Relaxed structures: Ba2Zr3O8

Films of Ba2Zr3O8 with (110) faces were cut to different thicknesses. Each has the bulk's composition, and bare surfaces. Indices refer to the conventional cell of the ordered crystal (C2/m). The in-plane lattice was held at the bulk's, and all atoms relaxed.

Ba2Zr3O8 (C2/m), relaxed in HSE06:
{"group": "C2/m", "cell": {"a": 12.523, "b": 6.612, "c": 5.548, "beta": 110.55}, "sites": [["Ba", "4i", 0.2184, 0.5, 0.1648], ["O", "4i", 0.0908, 0, 0.4023], ["O", "4i", 0.0998, 0.5, 0.4705], ["O", "8j", 0.0956, 0.2145, 0.8855], ["Zr", "2a", 0, 0, 0], ["Zr", "4h", 0, 0.2618, 0.5]]}

Ba2Zr3O8 (C2/m), relaxed in r2SCAN+rVV10:
{"group": "C2/m", "cell": {"a": 12.471, "b": 6.612, "c": 5.551, "beta": 110.56}, "sites": [["Ba", "4i", 0.2187, 0.5, 0.1648], ["O", "4i", 0.0917, 0, 0.4031], ["O", "4i", 0.1019, 0.5, 0.4748], ["O", "8j", 0.0961, 0.2148, 0.8862], ["Zr", "2a", 0, 0, 0], ["Zr", "4h", 0, 0.2618, 0.5]]}

The (110) surface of Ba2Zr3O8 (C2/m), 5.7 Å film, relaxed in HSE06:
13
Lattice="5.548 -0.0065 0 -2.1893 6.7335 0 0 0 17.5741" pbc="T T F"
O -0.09 6.163 6.691
Ba -0.144 0.641 7.032
O 4.5 3.208 7.035
Zr 0.426 4.538 7.477
O 2.333 5.136 8.066
O 1.552 2.441 8.247
Zr 3.362 3.449 8.787
O -0.375 4.463 9.327
O 4.392 1.762 9.508
Zr 0.751 2.367 10.098
O 2.224 3.689 10.539
Ba 1.321 6.263 10.542
O 1.267 0.742 10.883

The (110) surface of Ba2Zr3O8 (C2/m), 5.7 Å film, relaxed in PBEsol:
13
Lattice="5.5294 -0.0001 0 -2.1742 6.6807 0 0 0 17.5741" pbc="T T F"
O -0.093 6.153 6.72
O 4.478 3.199 7.03
Ba -0.158 0.651 7.056
Zr 0.43 4.513 7.487
O 2.328 5.128 8.097
O 1.544 2.425 8.233
Zr 3.355 3.427 8.787
O -0.363 4.429 9.341
O 4.382 1.726 9.477
Zr 0.751 2.341 10.087
O 2.233 3.655 10.544
Ba 1.339 6.203 10.518
O 1.274 0.701 10.854

The (110) surface of Ba2Zr3O8 (C2/m), 5.7 Å film, relaxed in r2SCAN:
13
Lattice="5.5628 -0.006 0 -2.1946 6.7453 0 0 0 17.5741" pbc="T T F"
O -0.074 6.206 6.716
Ba -0.166 0.651 7.028
O 4.504 3.238 7.023
Zr 0.43 4.557 7.485
O 2.342 5.159 8.093
O 1.55 2.454 8.23
Zr 3.372 3.455 8.787
O -0.369 4.462 9.344
O 4.402 1.751 9.481
Zr 0.751 2.36 10.09
Ba 1.346 6.265 10.546
O 2.24 3.673 10.551
O 1.255 0.71 10.858

The (110) surface of Ba2Zr3O8 (C2/m), 5.7 Å film, relaxed in r2SCAN+rVV10:
13
Lattice="5.5508 -0.0031 0 -2.1863 6.7106 0 0 0 17.5741" pbc="T T F"
O -0.058 6.197 6.731
Ba -0.177 0.653 7.027
O 4.49 3.237 7.02
Zr 0.435 4.541 7.492
O 2.341 5.148 8.111
O 1.544 2.45 8.222
Zr 3.366 3.44 8.787
O -0.362 4.433 9.352
O 4.392 1.732 9.463
Zr 0.747 2.342 10.083
Ba 1.359 6.229 10.547
O 2.242 3.643 10.554
O 1.239 0.686 10.843

The (110) surface of Ba2Zr3O8 (C2/m), 11.5 Å film, relaxed in HSE06:
26
Lattice="5.548 -0.0065 0 -2.1893 6.7335 0 0 0 23.3088" pbc="T T F"
O -0.077 6.198 6.796
O 4.493 3.219 6.964
Ba -0.118 0.665 7.055
Zr 0.412 4.523 7.492
O 2.348 5.087 7.982
O 1.487 2.47 8.277
Zr 3.285 3.363 8.655
O 4.423 1.736 9.394
O -0.391 4.395 9.354
Zr 0.585 2.555 10.261
O 2.3 3.705 10.502
Ba 1.248 6.347 10.457
O 1.203 0.795 11.094
O -0.022 2.831 12.215
O 2.24 6.648 12.807
Ba 3.292 4.006 12.851
Zr 0.596 1.071 13.048
O 2.306 1.884 13.914
O -0.617 5.964 13.954
Zr 3.444 0.256 14.653
O -0.307 1.156 15.032
O 2.191 5.266 15.327
Zr -1.421 5.836 15.817
O 2.235 0.4 16.345
Ba 1.299 2.961 16.254
O -0.931 4.162 16.513

The (110) surface of Ba2Zr3O8 (C2/m), 11.5 Å film, relaxed in PBEsol:
26
Lattice="5.5294 -0.0001 0 -2.1742 6.6807 0 0 0 23.3088" pbc="T T F"
O -0.078 6.207 6.833
O 4.47 3.226 6.974
Ba -0.132 0.689 7.083
Zr 0.41 4.518 7.519
O 2.344 5.1 8.024
O 1.47 2.474 8.277
Zr 3.27 3.359 8.666
O 4.409 1.726 9.393
O -0.393 4.389 9.379
Zr 0.581 2.546 10.269
O 2.295 3.697 10.517
Ba 1.26 6.302 10.455
O 1.205 0.78 11.087
O -0.024 2.82 12.222
O 2.241 6.584 12.792
Ba 3.276 3.979 12.854
Zr 0.6 1.054 13.04
O 2.302 1.874 13.916
O -0.6 5.892 13.929
Zr 3.44 0.241 14.643
O -0.289 1.127 15.032
O 2.192 5.181 15.285
Zr -1.404 5.763 15.79
Ba 1.313 2.911 16.225
O 2.24 0.375 16.335
O -0.915 4.074 16.476

The (110) surface of Ba2Zr3O8 (C2/m), 11.5 Å film, relaxed in r2SCAN:
26
Lattice="5.5628 -0.006 0 -2.1946 6.7453 0 0 0 23.3088" pbc="T T F"
O -0.066 6.245 6.807
O 4.496 3.248 6.947
Ba -0.137 0.677 7.042
Zr 0.409 4.549 7.492
O 2.353 5.116 7.993
O 1.481 2.485 8.261
Zr 3.286 3.375 8.647
O 4.43 1.743 9.384
O -0.398 4.413 9.36
Zr 0.582 2.56 10.258
O 2.304 3.71 10.502
Ba 1.254 6.356 10.454
O 1.195 0.787 11.085
O -0.011 2.845 12.224
O 2.248 6.662 12.807
Ba 3.298 4.016 12.855
Zr 0.602 1.072 13.051
O 2.317 1.884 13.925
O -0.612 5.965 13.949
Zr 3.461 0.252 14.662
O -0.296 1.147 15.048
O 2.199 5.256 15.316
Zr -1.419 5.829 15.817
Ba 1.321 2.956 16.266
O 2.251 0.378 16.362
O -0.944 4.133 16.502

The (110) surface of Ba2Zr3O8 (C2/m), 11.5 Å film, relaxed in r2SCAN+rVV10:
26
Lattice="5.5508 -0.0031 0 -2.1863 6.7106 0 0 0 23.3088" pbc="T T F"
O -0.052 6.243 6.829
O 4.482 3.25 6.954
Ba -0.147 0.683 7.051
Zr 0.41 4.54 7.507
O 2.35 5.111 8.018
O 1.47 2.486 8.263
Zr 3.279 3.366 8.656
O 4.418 1.735 9.386
O -0.401 4.399 9.374
Zr 0.578 2.55 10.261
O 2.301 3.693 10.508
Ba 1.256 6.324 10.459
O 1.186 0.774 11.082
O -0.003 2.841 12.226
Ba 3.292 3.999 12.85
O 2.247 6.63 12.801
Zr 0.605 1.065 13.048
O 2.316 1.877 13.923
O -0.602 5.927 13.935
Zr 3.455 0.246 14.653
O -0.286 1.13 15.046
O 2.198 5.212 15.291
Zr -1.412 5.786 15.802
Ba 1.33 2.932 16.258
O 2.252 0.362 16.355
O -0.951 4.083 16.479

The (110) surface of Ba2Zr3O8 (C2/m), 17.2 Å film, relaxed in HSE06:
39
Lattice="5.548 -0.0065 0 -2.1893 6.7335 0 0 0 29.0435" pbc="T T F"
O -0.073 6.187 6.79
O 4.495 3.208 6.95
Ba -0.111 0.659 7.045
Zr 0.414 4.507 7.475
O 2.351 5.077 7.965
O 1.491 2.458 8.271
Zr 3.286 3.355 8.648
O -0.388 4.386 9.34
O 4.43 1.734 9.381
Zr 0.587 2.554 10.262
Ba 1.242 6.343 10.401
O 2.301 3.701 10.492
O 1.197 0.782 11.083
O -0.019 2.819 12.217
O 2.23 6.633 12.737
Ba 3.312 4.031 12.86
Zr 0.592 1.041 13.03
O 2.316 1.852 13.843
O -0.658 5.982 13.994
Zr 3.366 0.171 14.522
O -0.347 1.099 15.05
O 2.227 5.222 15.2
Zr -1.597 6.04 16.014
Ba 1.231 3.044 16.184
O 2.313 0.441 16.306
O -0.986 4.263 16.826
O 3.347 6.292 17.96
Ba 3.301 0.731 18.643
O 2.243 3.374 18.551
Zr 3.956 4.521 18.782
O -0.617 2.695 19.704
O 0.113 5.341 19.662
Zr 1.258 3.719 20.396
O 3.052 4.617 20.772
O 2.192 1.998 21.078
Zr 4.129 2.567 21.568
Ba -0.894 6.423 21.999
O 0.049 3.867 22.094
O 4.617 0.888 22.253

The (110) surface of Ba2Zr3O8 (C2/m), 17.2 Å film, relaxed in PBEsol:
39
Lattice="5.5294 -0.0001 0 -2.1742 6.6807 0 0 0 29.0435" pbc="T T F"
O -0.077 6.209 6.838
O 4.468 3.226 6.971
Ba -0.128 0.695 7.085
Zr 0.409 4.515 7.513
O 2.343 5.101 8.016
O 1.471 2.474 8.284
Zr 3.268 3.364 8.67
O 4.413 1.738 9.392
O -0.393 4.393 9.375
Zr 0.581 2.559 10.281
Ba 1.249 6.312 10.412
O 2.294 3.708 10.519
O 1.195 0.782 11.09
O -0.024 2.824 12.235
O 2.229 6.58 12.736
Ba 3.297 4.02 12.871
Zr 0.59 1.042 13.037
O 2.31 1.862 13.856
O -0.651 5.929 13.989
Zr 3.355 0.173 14.522
O -0.343 1.099 15.055
O 2.226 5.166 15.187
Zr -1.583 5.985 16.007
Ba 1.24 3.007 16.172
O 2.307 0.447 16.308
O -0.969 4.203 16.808
O 3.341 6.245 17.953
O 2.243 3.319 18.525
Ba 3.287 0.715 18.631
Zr 3.955 4.469 18.762
O -0.6 2.634 19.668
O 0.123 5.289 19.651
Zr 1.268 3.663 20.373
O 3.065 4.554 20.759
O 2.193 1.926 21.027
Zr 4.127 2.512 21.53
Ba -0.865 6.332 21.958
O 0.068 3.801 22.072
O 4.613 0.818 22.206

The (110) surface of Ba2Zr3O8 (C2/m), 17.2 Å film, relaxed in r2SCAN:
39
Lattice="5.5628 -0.006 0 -2.1946 6.7453 0 0 0 29.0435" pbc="T T F"
O -0.064 6.241 6.795
O 4.495 3.244 6.927
Ba -0.131 0.678 7.026
Zr 0.409 4.54 7.469
O 2.354 5.112 7.969
O 1.483 2.48 8.249
Zr 3.286 3.375 8.634
O -0.397 4.411 9.339
O 4.436 1.748 9.364
Zr 0.583 2.566 10.252
Ba 1.247 6.36 10.391
O 2.304 3.713 10.486
O 1.186 0.78 11.067
O -0.013 2.838 12.219
O 2.236 6.646 12.732
Ba 3.319 4.045 12.857
Zr 0.593 1.047 13.026
O 2.324 1.859 13.841
O -0.66 5.989 13.989
Zr 3.375 0.171 14.522
O -0.347 1.105 15.054
O 2.232 5.229 15.202
Zr -1.6 6.047 16.017
Ba 1.237 3.043 16.187
O 2.32 0.442 16.311
O -0.994 4.256 16.825
O 3.37 6.308 17.976
O 2.252 3.374 18.557
Ba 3.309 0.727 18.653
Zr 3.973 4.522 18.791
O -0.61 2.683 19.704
O 0.12 5.34 19.679
Zr 1.27 3.713 20.41
O 3.073 4.607 20.794
O 2.202 1.976 21.074
Zr 4.147 2.548 21.574
Ba -0.876 6.416 22.017
O 0.061 3.844 22.117
O 4.62 0.847 22.249

The (110) surface of Ba2Zr3O8 (C2/m), 17.2 Å film, relaxed in r2SCAN+rVV10:
39
Lattice="5.5508 -0.0031 0 -2.1863 6.7106 0 0 0 29.0435" pbc="T T F"
O -0.049 6.234 6.821
O 4.483 3.241 6.94
Ba -0.139 0.679 7.042
Zr 0.411 4.526 7.489
O 2.352 5.103 7.999
O 1.474 2.476 8.259
Zr 3.28 3.362 8.65
O 4.425 1.737 9.373
O -0.397 4.394 9.358
Zr 0.581 2.554 10.261
Ba 1.248 6.326 10.404
O 2.303 3.695 10.5
O 1.177 0.766 11.074
O -0.007 2.836 12.226
O 2.234 6.614 12.736
Ba 3.314 4.029 12.861
Zr 0.593 1.043 13.031
O 2.32 1.858 13.845
O -0.655 5.954 13.988
Zr 3.368 0.172 14.522
O -0.346 1.104 15.056
O 2.23 5.197 15.198
Zr -1.594 6.015 16.013
Ba 1.236 3.026 16.183
O 2.316 0.441 16.308
O -0.994 4.222 16.817
O 3.373 6.289 17.97
O 2.247 3.36 18.544
Ba 3.302 0.729 18.639
Zr 3.969 4.5 18.782
O -0.604 2.664 19.686
O 0.125 5.318 19.671
Zr 1.27 3.693 20.394
O 3.076 4.578 20.785
O 2.197 1.952 21.045
Zr 4.138 2.529 21.555
Ba -0.861 6.379 22.002
O 0.067 3.814 22.103
O 4.599 0.821 22.222
